Relaxed structures from a DFT study of these cases:
- an O vacancy with added S near the interface of amorphous Al2O3 on amorphous InGaZnO4
- an O vacancy near the interface of amorphous Al2O3 on amorphous InGaZnO4

They can include metastable forms and reference structures, such as a clean host or a free molecule. Learned potentials proposed many of the starting structures, and made any amorphous part.

A periodic cell (Al52Ga20In20O157SZn20), relaxed in HSE06:
270
Lattice="11 0 0 0 11 0 0 0 25.6374" pbc="T T T"
Ga 8.32 3.717 0.222
O 7.503 9.459 0.185
O 0.255 9.9 0.219
In 2.545 3.884 0.501
O 5.569 7.135 0.578
Zn 3.522 0.474 0.664
Zn 7.017 0.271 0.784
O 9.098 5.3 0.849
In 9.359 9.092 0.946
O 5.763 3.199 1.141
Ga 5.719 5.251 1.072
In 0.014 6.123 1.1
In 3.535 7.484 1.117
O 1.384 7.721 1.121
O 2.922 2.11 1.589
O 8.993 2.672 1.605
Zn 10.907 2.892 1.605
O 3.863 5.224 1.566
O 0.299 0.945 1.706
O 3.307 9.762 1.651
Zn 1.392 9.653 1.858
O 0.93 4.451 2.088
O 8.646 10.617 2.349
O 5.896 0.39 2.437
O 9.466 7.618 2.431
Ga 5.643 2.202 2.622
Zn 8.451 5.845 2.634
O 6.527 5.642 2.727
Ga 10.198 0.321 3.017
O 4.092 7.496 3.16
Ga 2.587 1.933 3.384
Zn 8.744 2.919 3.513
Zn 4.161 4.683 3.518
O 0.23 9.739 3.469
O 0.717 6.695 3.591
In 4.134 9.736 3.579
O 4.283 2.633 3.81
O 9.605 4.652 3.825
O 6.92 2.588 3.889
Ga 10.482 8.016 3.925
Ga 0.734 4.806 3.972
O 2.752 0.275 4.132
In 7.235 10.817 4.088
O 1.218 2.872 4.175
Zn 2.511 7.085 4.228
In 5.97 7.054 4.26
O 5.969 9.181 4.256
O 9.78 1.4 4.43
O 2.565 5.174 4.656
O 7.95 6.888 5.009
Zn 1.436 10.145 5.032
O 2.796 8.774 5.132
O 5.11 4.528 5.266
Ga 5.764 2.675 5.415
O 8.644 10.019 5.432
O 10.529 8.105 5.742
O 6.464 0.885 5.761
In 9.05 5.245 5.763
Zn 0.359 2.865 5.861
O 0.175 4.952 5.928
O 5.089 7.019 6.172
In 3.236 4.152 6.343
In 9.706 0.485 6.391
In 8.526 8.241 6.554
O 4.356 2.356 6.717
O 0.765 10.773 6.741
S 7.336 3.956 6.868
Zn 0.3 6.675 6.868
In 3.822 8.377 6.912
Zn 2.9 1.052 7.112
O 10.044 2.413 7.191
O 1.796 2.788 7.21
Zn 5.692 5.58 7.27
O 4.153 10.435 7.285
O 9.342 6.459 7.555
In 6.38 10.916 7.585
O 1.717 7.773 7.666
O 7.038 8.905 7.812
Ga 0.852 9.421 8.001
O 8.481 0.374 8.128
O 4.188 4.601 8.188
In 8.254 2.45 8.579
Ga 4.546 2.727 8.648
O 6.191 1.854 8.752
In 0.346 3.075 8.841
O 10.216 9.144 8.802
O 4.265 8.328 8.999
O 3.414 1.186 9.135
Zn 8.447 5.599 9.098
O 6.256 6.056 9.204
Ga 3.957 10.236 9.204
O 2.053 9.821 9.388
O 9.405 3.901 9.577
Zn 2.317 7.644 9.629
O 0.049 1.192 9.694
In 6.372 8.188 9.654
O 5.746 10.37 9.802
In 9.498 10.903 9.991
O 1.715 3.956 10.066
Zn 1.776 0.576 10.19
Ga 4.805 5.301 10.187
O 8.382 7.166 10.331
Ga 10.061 7.948 10.269
O 4.595 3.442 10.444
O 0.57 6.967 10.469
Zn 6.249 1.166 10.606
O 8.212 1.465 10.607
O 3.356 6.431 10.685
Ga 2.931 3.092 11.242
O 9.834 9.416 11.422
In 1.203 5.348 11.668
O 2.27 1.476 11.772
In 9.238 2.812 11.809
O 3.428 9.335 11.848
O 5.536 5.922 11.925
Zn 7.599 6.287 12.019
Ga 4.307 7.488 11.958
O 5.953 8.486 11.976
O 5.324 1.188 12.257
O 10.983 3.691 12.288
O 8.183 4.521 12.42
Zn 5.021 10.31 12.443
O 2.858 4.328 12.567
O 10.184 1.085 12.86
Ga 1.012 1.274 13.091
Ga 9.845 8.961 13.212
O 8.356 7.76 13.285
Ga 2.338 9.077 13.338
Zn 4.443 4.941 13.38
O 3.349 7.322 13.497
O 0.593 8.272 13.488
Ga 5.979 2.036 13.706
O 0.563 5.629 13.691
O 7.833 2.177 13.78
Ga 6.736 8.436 13.796
O 1.612 10.74 13.907
O 5.92 3.845 14.011
Al 0.092 3.994 14.089
Al 7.799 4.055 14.075
O 6.28 10.178 14.096
O 1.057 2.541 14.367
Al 0.667 6.984 14.72
O 9.539 9.929 14.718
In 9.342 1.052 14.835
O 9.476 3.791 14.871
O 7.514 5.57 15.056
O 3.171 9.208 15.102
O 5.777 7.59 15.232
Al 3.706 7.486 15.323
O 5.349 1.446 15.379
O 4.178 5.679 15.351
Al 2.01 10.425 15.645
O 10.249 7.235 15.713
Al 6.209 10.923 15.691
Al 5.871 5.662 15.832
O 2.037 6.762 15.751
O 3.114 3.393 15.865
Al 1.453 2.52 16.111
O 0.708 4.263 16.133
Al 2.509 5.041 16.099
Al 8.669 6.491 16.087
O 7.837 0.327 16.24
Al 9.878 8.968 16.21
O 2.283 0.985 16.319
Al 4.632 2.745 16.428
O 8.205 8.232 16.394
O 0.558 9.639 16.374
O 10.57 1.865 16.491
Al 9.858 3.566 16.685
O 5.788 4.075 16.777
O 5.566 9.737 16.808
Al 6.529 8.193 16.942
O 8.954 5.128 17.217
O 8.11 2.799 17.269
O 4 7.654 17.306
O 6.677 6.363 17.374
Al 7.31 4.31 17.635
O 2.786 10.159 17.713
Al 7.913 1.147 17.797
O 4.329 1.916 17.937
O 2.557 5.208 17.87
Al 4.237 9.294 17.866
O 1.573 2.564 18.071
Al 1.056 9.577 18.075
Al 2.671 1.042 18.151
Al 2.763 6.872 18.339
O 10.353 3.502 18.508
O 10.184 9.079 18.457
Al 10.912 1.773 18.628
Al 1.173 4.298 18.619
O 1.397 7.943 18.577
O 6.505 0.519 18.666
O 9.348 0.791 18.749
O 6.737 8.47 18.725
O 0.891 0.185 18.824
O 0.137 5.74 18.882
Al 9.478 5.04 19.203
Al 7.216 6.76 19.157
O 7.474 4.734 19.342
O 8.958 6.828 19.318
Al 10.712 7.423 19.255
Al 5.133 1.493 19.481
O 4.569 9.335 19.65
Al 9.495 10.27 19.623
Al 6.395 9.945 19.804
O 3.361 0.877 19.893
O 3.482 6.731 19.951
O 1.888 4.231 20.331
O 0.463 1.895 20.436
O 5.965 6.374 20.366
O 5.981 2.792 20.46
O 8.018 10.139 20.498
Al 0.984 0.183 20.706
Al 6.153 4.609 20.795
Al 4.861 7.75 20.757
O 2.083 9.75 20.841
O 5.585 0.338 20.889
O 9.77 4.698 20.931
Al 2.955 5.462 21.048
O 0.109 7.472 20.985
O 10.466 10.322 21.048
Al 3.77 10.459 20.954
Al 1.306 2.989 21.458
O 6.215 8.773 21.461
O 4.372 4.551 21.637
Al 6.578 1.65 21.819
Al 0.058 5.77 21.796
Al 1.671 8.161 21.753
O 3.615 8.236 22.007
O 1.826 6.276 22.131
Al 7.603 9.608 22.133
O 8.243 2.312 22.213
O 7.19 4.827 22.305
Al 8.872 4.162 22.368
O 0.989 0.453 22.515
O 2.682 2.441 22.505
O 0.445 3.974 22.607
Al 10.614 10.212 22.844
O 3.872 10.929 22.76
Al 4.129 3.358 22.922
O 7.001 0.091 23.016
O 9.067 9.047 22.975
O 5.582 2.364 23.137
O 9.788 5.919 23.076
Al 2.457 0.831 23.294
O 0.791 8.855 23.255
O 5.04 6.429 23.556
Al 4.131 7.878 23.633
Al 6.583 5.738 23.706
Al 8.668 1.67 23.825
Al 9.271 7.431 23.753
Al 5.355 10.819 23.753
O 9.316 3.495 24.135
O 9.973 0.493 24.151
O 7.571 7.149 24.206
O 5.326 9.108 24.23
Al 0.101 3.926 24.298
O 4.048 3.492 24.688
O 2.824 7.99 24.78
O 2.117 0.497 24.948
Al 5.682 2.594 25.029
Al 1.047 8.397 24.991
O 7.491 1.942 25.15
O 6.701 4.604 25.103
O 1.068 5.111 25.155
O 10.292 7.661 25.184
Al 6.5 8.192 25.182
O 5.182 0.776 25.253
O 0.531 2.554 25.312
Al 0.409 0.734 25.474

A periodic cell (Al52Ga20In20O157SZn20), relaxed in HSE06:
270
Lattice="11 0 0 0 11 0 0 0 25.6374" pbc="T T T"
O 7.572 9.467 0.191
O 0.257 9.915 0.217
Ga 8.291 3.742 0.264
In 2.575 3.961 0.446
Zn 6.906 0.227 0.625
Zn 3.541 0.543 0.642
O 5.662 7.215 0.588
Ga 5.676 5.333 1.012
O 8.975 5.333 0.989
In 3.553 7.521 1.05
In 9.398 9.073 1.024
O 5.841 3.236 1.144
In 10.943 6.138 1.125
O 1.373 7.713 1.108
O 3.828 5.397 1.263
O 3.3 9.804 1.539
O 3.064 2.229 1.587
O 9.064 2.703 1.601
Zn 10.972 2.903 1.599
O 0.369 0.971 1.706
Zn 1.427 9.642 1.833
O 0.899 4.493 2.163
O 5.759 0.274 2.263
O 8.77 10.57 2.438
Ga 5.77 2.089 2.51
O 9.628 7.53 2.499
O 6.368 5.64 2.785
Zn 8.404 5.798 2.818
Ga 10.332 0.302 3.046
O 4.237 7.707 3.063
Ga 2.824 2.042 3.379
In 4.207 9.898 3.419
Zn 8.814 2.883 3.507
O 0.354 9.732 3.486
O 7.147 1.993 3.75
O 1.029 6.724 3.736
O 4.584 2.644 3.847
Zn 4.97 4.677 3.874
O 2.844 0.368 4.044
Ga 1.314 4.875 3.952
Ga 10.697 7.982 3.954
In 7.347 10.866 4.087
O 9.27 4.606 4.178
O 1.616 3.006 4.313
Zn 2.843 7.14 4.286
In 5.952 7.361 4.267
O 5.942 9.415 4.384
O 10.074 1.45 4.462
O 3.2 5.188 4.516
O 7.798 6.982 5.046
Zn 1.552 10.317 5.046
O 2.872 8.914 5.063
O 6.287 4.192 5.251
Ga 5.824 2.417 5.383
O 8.671 9.996 5.461
Zn 0.193 2.856 5.678
O 10.529 8.045 5.745
In 8.155 5.079 5.833
O 6.586 0.854 5.917
O 0.837 4.855 5.875
O 4.902 7.047 6.105
In 2.808 4.096 6.346
In 9.711 0.455 6.417
O 4.359 2.537 6.647
In 8.606 8.206 6.629
Zn 0.243 6.494 6.687
O 0.654 10.649 6.712
In 3.682 8.506 6.898
O 1.632 2.476 7.147
O 9.843 2.469 7.086
Zn 3.057 1.189 7.434
O 9.368 6.206 7.359
O 4.124 10.528 7.409
O 1.673 7.693 7.574
Zn 5.24 6.115 7.721
In 6.34 10.796 7.665
O 3.876 4.77 7.942
O 7.004 8.776 7.868
Ga 0.731 9.28 7.931
S 7.064 4.467 7.973
O 8.456 0.282 8.138
Ga 5.009 3.261 8.311
O 6.152 1.754 8.633
In 8.228 2.362 8.578
O 10.064 8.959 8.69
In 0.345 2.855 8.786
O 4.136 8.355 8.962
Zn 8.84 5.459 9.123
Ga 3.839 10.211 9.338
O 1.876 9.66 9.395
O 3.288 1.073 9.461
O 10.956 1 9.638
O 9.56 3.683 9.629
O 5.693 6.249 9.603
Zn 2.234 7.562 9.554
In 6.266 8.217 9.766
O 1.77 3.742 9.948
O 5.689 10.333 9.875
In 9.362 10.793 9.977
O 4.729 3.429 10.165
Ga 10.018 7.823 10.211
Zn 1.581 0.313 10.35
O 0.471 6.759 10.331
O 8.359 6.982 10.28
Zn 6.105 1.257 10.529
O 8.121 1.408 10.614
Ga 4.583 5.213 10.727
Ga 3.069 2.71 10.859
O 3.153 6.5 10.877
O 9.799 9.308 11.351
In 1.367 5.19 11.523
In 9.226 2.79 11.736
O 2.177 1.383 11.8
O 3.389 9.409 11.887
Zn 7.511 6.219 11.992
O 5.883 8.5 12.017
O 3.228 4.173 12.114
Ga 4.213 7.546 12.076
O 5.281 1.243 12.247
O 10.936 3.777 12.203
O 5.422 5.967 12.256
O 8.104 4.452 12.389
Zn 5.027 10.355 12.433
O 10.181 1.156 12.872
Ga 9.809 8.859 13.143
Ga 1.004 1.305 13.165
O 8.293 7.714 13.234
O 0.577 8.238 13.408
Ga 2.296 9.153 13.387
Zn 4.321 4.791 13.56
O 3.234 7.409 13.589
Ga 5.982 2.007 13.728
O 0.929 5.51 13.684
Ga 6.7 8.426 13.799
O 7.834 2.177 13.852
Al 0.06 4.022 13.949
O 1.507 10.751 14.006
O 5.899 3.795 14.063
Al 7.773 4.045 14.077
O 6.283 10.19 14.096
O 1.08 2.66 14.359
Al 0.76 6.939 14.617
O 9.509 9.891 14.607
In 9.324 1.011 14.829
O 9.513 3.951 14.837
O 7.465 5.565 15.046
O 3.155 9.271 15.156
O 5.769 7.612 15.257
O 5.333 1.433 15.405
O 4.141 5.71 15.364
Al 3.664 7.536 15.384
O 10.252 7.185 15.508
Al 1.974 10.437 15.74
Al 6.206 10.921 15.703
O 1.999 6.801 15.826
O 3.102 3.428 15.857
Al 5.844 5.702 15.86
Al 8.704 6.441 15.999
Al 9.884 8.913 16.046
Al 1.415 2.555 16.129
Al 2.485 5.074 16.149
O 7.848 0.285 16.249
O 2.248 1.026 16.336
O 10.541 1.901 16.394
Al 4.617 2.759 16.436
O 0.719 4.285 16.369
O 8.256 8.179 16.381
O 0.482 9.637 16.414
Al 9.856 3.592 16.674
O 5.758 4.102 16.795
O 5.569 9.736 16.819
Al 6.568 8.206 16.954
O 8.089 2.807 17.212
O 8.937 5.146 17.201
O 3.98 7.678 17.314
O 6.64 6.386 17.396
Al 7.301 4.319 17.624
O 2.733 10.168 17.698
Al 7.916 1.161 17.783
O 4.297 1.932 17.945
O 2.604 5.228 17.911
Al 4.209 9.323 17.851
O 1.537 2.558 18.113
Al 0.985 9.575 18.133
Al 2.637 1.06 18.173
Al 2.759 6.897 18.361
O 10.294 3.494 18.521
Al 1.134 4.334 18.524
O 6.498 0.545 18.649
O 1.39 7.947 18.605
O 10.202 9.083 18.599
Al 10.901 1.805 18.722
O 6.781 8.502 18.726
O 9.345 0.817 18.754
O 0.873 0.205 18.86
O 0.102 5.757 18.852
Al 9.463 5.043 19.224
Al 7.217 6.781 19.156
O 7.476 4.728 19.334
Al 10.694 7.428 19.295
O 8.946 6.822 19.366
Al 5.121 1.501 19.479
O 4.57 9.35 19.628
Al 9.488 10.306 19.661
Al 6.394 9.97 19.794
O 3.352 0.867 19.897
O 3.485 6.767 19.969
O 1.845 4.281 20.311
O 5.986 2.801 20.443
O 5.965 6.389 20.355
O 0.443 1.909 20.492
O 8.001 10.198 20.511
Al 0.971 0.194 20.744
Al 6.155 4.621 20.771
Al 4.868 7.766 20.753
O 2.052 9.75 20.839
O 5.584 0.351 20.885
O 9.788 4.699 20.948
Al 2.949 5.476 21.031
O 0.111 7.456 21.016
Al 3.749 10.438 20.954
O 10.437 10.374 21.097
Al 1.31 3.038 21.448
O 6.221 8.789 21.451
O 4.373 4.565 21.607
Al 6.604 1.667 21.795
Al 0.08 5.768 21.818
Al 1.664 8.168 21.766
O 3.63 8.31 21.992
Al 7.603 9.63 22.131
O 8.26 2.345 22.22
O 1.857 6.297 22.151
O 7.185 4.852 22.286
Al 8.865 4.195 22.375
O 0.999 0.444 22.548
O 2.686 2.458 22.472
O 0.476 4.005 22.632
O 3.861 10.953 22.746
Al 4.143 3.361 22.88
Al 10.605 10.233 22.877
O 7.012 0.12 23.007
O 9.059 9.074 22.985
O 5.606 2.39 23.103
O 9.796 5.93 23.088
Al 2.463 0.867 23.295
O 0.759 8.847 23.266
O 5.035 6.481 23.541
Al 4.144 7.941 23.617
Al 6.572 5.772 23.674
Al 9.283 7.456 23.744
Al 5.353 10.863 23.7
Al 8.683 1.709 23.834
O 9.98 0.529 24.168
O 9.308 3.534 24.163
O 7.58 7.167 24.165
O 5.362 9.158 24.215
Al 0.087 3.941 24.308
O 4.058 3.49 24.644
O 2.824 8.052 24.747
O 2.131 0.552 24.951
Al 5.707 2.66 24.992
Al 1.038 8.401 24.999
O 6.671 4.622 25.064
Al 6.549 8.232 25.149
O 5.189 0.829 25.192
O 7.497 1.971 25.152
O 0.996 5.136 25.2
O 10.263 7.667 25.211
O 0.556 2.579 25.316
Al 0.423 0.75 25.476

A periodic cell (Al52Ga20In20O157SZn20, charge +3, net moment 1 μB), relaxed in HSE06:
270
Lattice="11 0 0 0 11 0 0 0 25.6374" pbc="T T T"
Ga 8.328 3.71 0.243
O 7.566 9.474 0.241
O 0.287 9.924 0.266
In 2.579 3.914 0.416
Zn 6.921 0.254 0.641
Zn 3.561 0.561 0.657
O 5.709 7.21 0.65
Ga 5.792 5.328 0.928
O 9.006 5.306 0.987
In 3.579 7.533 1.04
In 9.407 9.087 1.032
O 5.924 3.264 1.141
In 10.961 6.148 1.095
O 1.403 7.706 1.127
O 3.913 5.309 1.356
O 3.157 2.26 1.643
O 9.083 2.668 1.602
Zn 10.992 2.916 1.602
O 3.35 9.846 1.596
O 0.442 0.997 1.738
Zn 1.473 9.619 1.855
O 0.902 4.513 2.191
O 5.899 0.407 2.355
O 9.629 7.541 2.529
O 8.847 10.592 2.475
Ga 5.877 2.22 2.586
O 6.387 5.529 2.799
Zn 8.478 5.751 2.805
O 4.189 7.652 3.033
Ga 10.421 0.29 3.066
Zn 4.433 4.793 3.207
Ga 2.916 2.05 3.426
Zn 8.907 2.838 3.494
O 0.436 9.736 3.549
In 4.259 9.869 3.469
O 1.027 6.764 3.84
O 7.173 2.184 3.931
O 4.663 2.865 3.899
Ga 1.218 4.906 3.983
In 6.067 7.294 4.002
Ga 10.696 8.015 3.983
O 2.991 0.407 4.149
O 9.428 4.573 4.118
O 6.093 9.31 4.149
In 7.372 10.899 4.051
O 1.693 3.009 4.361
Zn 2.858 7.181 4.366
O 10.126 1.425 4.5
O 3.119 5.214 4.533
O 7.777 6.808 5.109
Zn 1.663 10.326 5.094
O 2.991 8.939 5.156
Ga 5.862 2.421 5.451
O 8.656 10.013 5.468
Zn 0.182 2.772 5.639
O 6.383 0.711 5.825
O 4.939 7.058 5.797
O 10.467 7.998 5.79
O 0.753 4.79 5.894
In 8.528 5 5.882
O 6.685 3.998 6.152
In 2.73 3.957 6.258
In 9.743 0.409 6.463
Zn 5.421 5.455 6.525
In 8.523 8.189 6.561
O 4.327 2.487 6.67
Zn 0.299 6.483 6.687
O 0.677 10.591 6.728
In 3.898 8.395 6.941
O 9.723 2.523 7.041
O 1.58 2.381 7.145
Zn 3.046 1.096 7.447
O 9.416 6.068 7.414
O 4.123 10.431 7.489
O 1.74 7.612 7.579
In 6.324 10.792 7.648
O 3.973 4.848 7.669
O 6.952 8.742 7.807
Ga 0.761 9.204 7.932
O 8.411 0.287 8.13
Ga 4.926 3.322 8.32
O 6.203 1.942 8.566
In 8.209 2.372 8.577
S 6.637 5.121 8.678
O 10.078 8.957 8.691
In 0.303 2.803 8.766
O 4.294 8.251 9.054
Zn 9.361 5.542 9.299
Zn 2.443 7.428 9.422
O 1.928 9.512 9.396
Ga 3.86 10.136 9.421
O 10.953 0.906 9.493
O 3.26 1.004 9.472
O 9.487 3.652 9.584
O 5.782 5.999 9.625
In 6.374 8.246 9.778
O 5.747 10.392 9.795
O 1.702 3.708 9.945
In 9.318 10.825 9.992
O 4.55 3.396 10.144
O 10.986 6.43 10.228
Ga 9.92 7.906 10.239
Zn 1.522 0.166 10.302
O 8.208 7.113 10.259
Zn 6.08 1.274 10.496
O 8.083 1.431 10.599
Ga 2.949 2.57 10.826
O 3.024 6.391 10.885
Ga 4.36 4.993 11.073
O 9.794 9.363 11.366
In 1.193 5.118 11.515
O 2.029 1.281 11.736
O 3.394 9.412 11.799
In 9.111 2.746 11.872
Zn 7.492 6.269 12.028
Ga 4.205 7.541 12.05
O 5.88 8.539 11.974
O 5.411 6.037 12.129
O 5.217 1.247 12.197
O 3.141 4.029 12.195
O 10.841 3.713 12.277
O 8.019 4.48 12.354
Zn 5.002 10.36 12.458
O 10.087 1.059 12.855
Ga 0.9 1.242 13.138
O 8.27 7.756 13.218
Ga 9.792 8.901 13.173
O 0.552 8.246 13.32
Ga 2.288 9.165 13.345
O 3.203 7.451 13.542
O 0.889 5.521 13.603
Ga 5.939 1.994 13.687
O 7.787 2.192 13.775
Ga 6.68 8.458 13.801
Zn 3.922 4.321 13.931
O 5.796 3.792 13.97
Al 7.686 4.075 14.05
O 1.484 10.728 13.985
Al 0.058 4.027 14.068
O 6.253 10.222 14.084
O 1.076 2.599 14.294
Al 0.722 6.958 14.543
O 9.486 9.904 14.645
In 9.265 1.014 14.838
O 9.421 3.921 14.812
O 7.412 5.593 15.004
O 3.172 9.302 15.115
O 5.742 7.635 15.238
O 5.297 1.45 15.376
O 4.08 5.747 15.366
O 10.219 7.203 15.443
Al 3.623 7.56 15.358
O 3.122 3.478 15.714
Al 1.981 10.446 15.726
Al 6.162 10.937 15.705
Al 5.795 5.751 15.826
O 1.942 6.841 15.767
Al 8.676 6.458 15.952
Al 1.357 2.541 16.071
O 0.674 4.297 16.064
Al 2.39 5.12 16.127
Al 9.881 8.914 16.075
O 7.798 0.335 16.24
O 2.249 1.054 16.303
O 10.512 1.922 16.369
Al 4.611 2.775 16.424
O 8.239 8.184 16.374
O 0.491 9.638 16.395
Al 9.781 3.599 16.652
O 5.741 4.126 16.733
O 5.552 9.741 16.817
Al 6.558 8.219 16.955
O 8.062 2.845 17.216
O 8.921 5.178 17.164
O 3.933 7.686 17.295
O 6.611 6.393 17.382
Al 7.269 4.378 17.598
O 2.728 10.194 17.67
Al 7.888 1.195 17.787
Al 4.189 9.324 17.848
O 4.272 1.984 17.934
O 2.509 5.231 17.873
O 1.52 2.616 18.036
Al 2.622 1.086 18.148
Al 0.983 9.593 18.114
Al 2.732 6.898 18.36
O 10.305 3.532 18.479
O 6.47 0.571 18.64
O 1.379 7.968 18.61
O 10.192 9.107 18.57
O 9.333 0.845 18.735
Al 10.887 1.827 18.692
Al 1.143 4.33 18.662
O 6.765 8.514 18.724
O 0.877 0.238 18.826
O 0.112 5.765 18.901
Al 9.451 5.066 19.222
Al 7.213 6.799 19.154
O 7.471 4.756 19.316
Al 10.688 7.454 19.305
O 8.945 6.843 19.352
Al 5.106 1.536 19.472
O 4.557 9.366 19.624
Al 9.483 10.331 19.646
Al 6.384 9.99 19.789
O 3.339 0.901 19.878
O 3.486 6.752 19.948
O 1.901 4.26 20.343
O 5.981 2.824 20.447
O 5.968 6.409 20.364
O 0.468 1.945 20.452
O 7.996 10.218 20.497
Al 0.985 0.22 20.719
Al 4.862 7.786 20.732
Al 6.164 4.64 20.769
O 2.069 9.776 20.846
O 5.57 0.374 20.878
O 9.789 4.712 20.944
Al 3.76 10.483 20.94
O 0.1 7.492 21.029
Al 2.969 5.495 21.062
O 10.448 10.404 21.076
Al 1.331 3.02 21.478
O 6.211 8.813 21.452
O 4.396 4.601 21.648
Al 6.607 1.678 21.788
Al 0.072 5.79 21.814
Al 1.669 8.186 21.766
O 3.626 8.265 21.997
O 1.841 6.305 22.148
Al 7.612 9.639 22.118
O 8.271 2.348 22.218
O 7.208 4.863 22.273
Al 8.88 4.183 22.369
O 1.007 0.492 22.529
O 2.713 2.469 22.507
O 0.476 4.002 22.628
O 3.874 10.944 22.75
Al 4.169 3.376 22.898
Al 10.622 10.255 22.858
O 7.027 0.128 23.006
O 9.077 9.093 22.976
O 5.62 2.386 23.116
O 9.814 5.935 23.108
Al 2.479 0.862 23.297
O 0.784 8.883 23.279
Al 6.61 5.795 23.649
O 5.06 6.49 23.646
Al 4.16 7.949 23.619
Al 9.306 7.476 23.738
Al 5.369 10.864 23.706
Al 8.697 1.688 23.821
O 10.013 0.533 24.185
O 9.339 3.517 24.17
O 7.604 7.189 24.173
O 5.369 9.162 24.241
Al 0.108 3.948 24.304
O 4.102 3.507 24.672
O 2.845 8.061 24.769
O 2.156 0.558 24.962
Al 5.739 2.641 24.99
O 6.734 4.63 25.031
Al 1.055 8.425 25.006
O 7.522 1.967 25.149
O 5.212 0.826 25.216
O 1.04 5.136 25.205
O 10.284 7.685 25.22
Al 6.562 8.235 25.161
O 0.611 2.599 25.339
Al 0.451 0.754 25.492
